Relaxed surfaces of Pb5V3O12F (P63/m)

Miller indices refer to the conventional cell with roughly a = 10.1 Å, c = 7.4 Å. A slab's termination, or an adsorbate's site, needn't be the most stable one. Unless it was free, the lattice is the bulk crystal's, which may come from another functional.

A (0001) slab (2 F, 24 O, 10 Pb and 6 V atoms), relaxed in RPBE with the first 8 atoms held:
42
Lattice="10.6245 0 0 -5.3122 9.2011 0 0 0 22.2949" pbc="T T F"
O 7.365 0.742 10.622
O 2.273 2.452 10.622
O 6.3 6.007 10.622
Pb 0 6.134 11.065
Pb 5.312 3.067 11.23
O -0.987 3.194 11.673
O 3.04 6.749 11.673
O -2.052 8.459 11.673
Pb 5.312 3.067 7.615
O 7.453 0.616 7.91
O 2.12 2.439 7.91
O 6.364 6.146 7.91
O 4.939 1.243 9.056
O 7.079 3.655 9.056
O 3.92 4.303 9.056
V 6.435 0.215 9.211
V 2.281 3.521 9.211
V 7.221 5.465 9.211
Pb 2.538 0.404 9.382
Pb 9.006 1.996 9.382
O 1.049 4.645 9.376
O -1.814 5.97 9.376
Pb 4.393 6.801 9.382
O 0.765 7.787 9.376
F 0 0 9.518
F 0 0 12.777
O 4.547 1.414 12.919
Pb 0.919 2.4 12.913
O 7.126 3.231 12.919
O 4.263 4.556 12.919
Pb -3.693 7.205 12.913
Pb 2.774 8.797 12.913
V -1.909 3.736 13.084
V 3.031 5.68 13.084
V -1.123 8.986 13.084
O 1.393 4.899 13.239
O -1.766 5.546 13.239
O 0.374 7.958 13.239
O -1.052 3.055 14.385
O 3.193 6.762 14.385
O -2.141 8.585 14.385
Pb 0 6.134 14.68

A (0001) slab (2 F, 24 O, 10 Pb and 6 V atoms), relaxed in RPBE with the first 22 atoms held:
42
Lattice="10.6245 0 0 -5.3122 9.2011 0 0 0 22.2949" pbc="T T F"
Pb 5.312 3.067 6.365
O 7.453 0.616 6.66
O 2.12 2.439 6.66
O 6.364 6.146 6.66
O 4.939 1.243 7.806
O 7.079 3.655 7.806
O 3.92 4.303 7.806
V 6.435 0.215 7.961
V 2.281 3.521 7.961
V 7.221 5.465 7.961
Pb 2.538 0.404 8.132
Pb 9.006 1.996 8.132
O 1.049 4.645 8.126
O -1.814 5.97 8.126
Pb 4.393 6.801 8.132
O 0.765 7.787 8.126
F 0 0 8.268
O 7.365 0.742 9.372
O 2.273 2.452 9.372
O 6.3 6.007 9.372
Pb 0 6.134 9.815
Pb 5.312 3.067 9.98
O -0.834 3.227 10.384
O 2.939 6.852 10.389
O -2.102 8.31 10.387
F 5.31 9.152 11.48
O 4.434 1.378 11.564
O 7.213 3.151 11.562
O 4.308 4.682 11.589
Pb -3.764 7.14 11.65
Pb 2.753 8.879 11.649
Pb 1.005 2.387 11.656
V -1.832 3.69 11.785
V 3.029 5.756 11.789
V -1.195 8.94 11.782
O 1.437 4.906 11.994
O -1.741 5.487 12.013
O 0.328 7.968 11.988
O -1.011 2.961 13.078
O 3.192 6.822 13.098
O -2.208 8.585 13.09
Pb 0.024 6.143 13.422
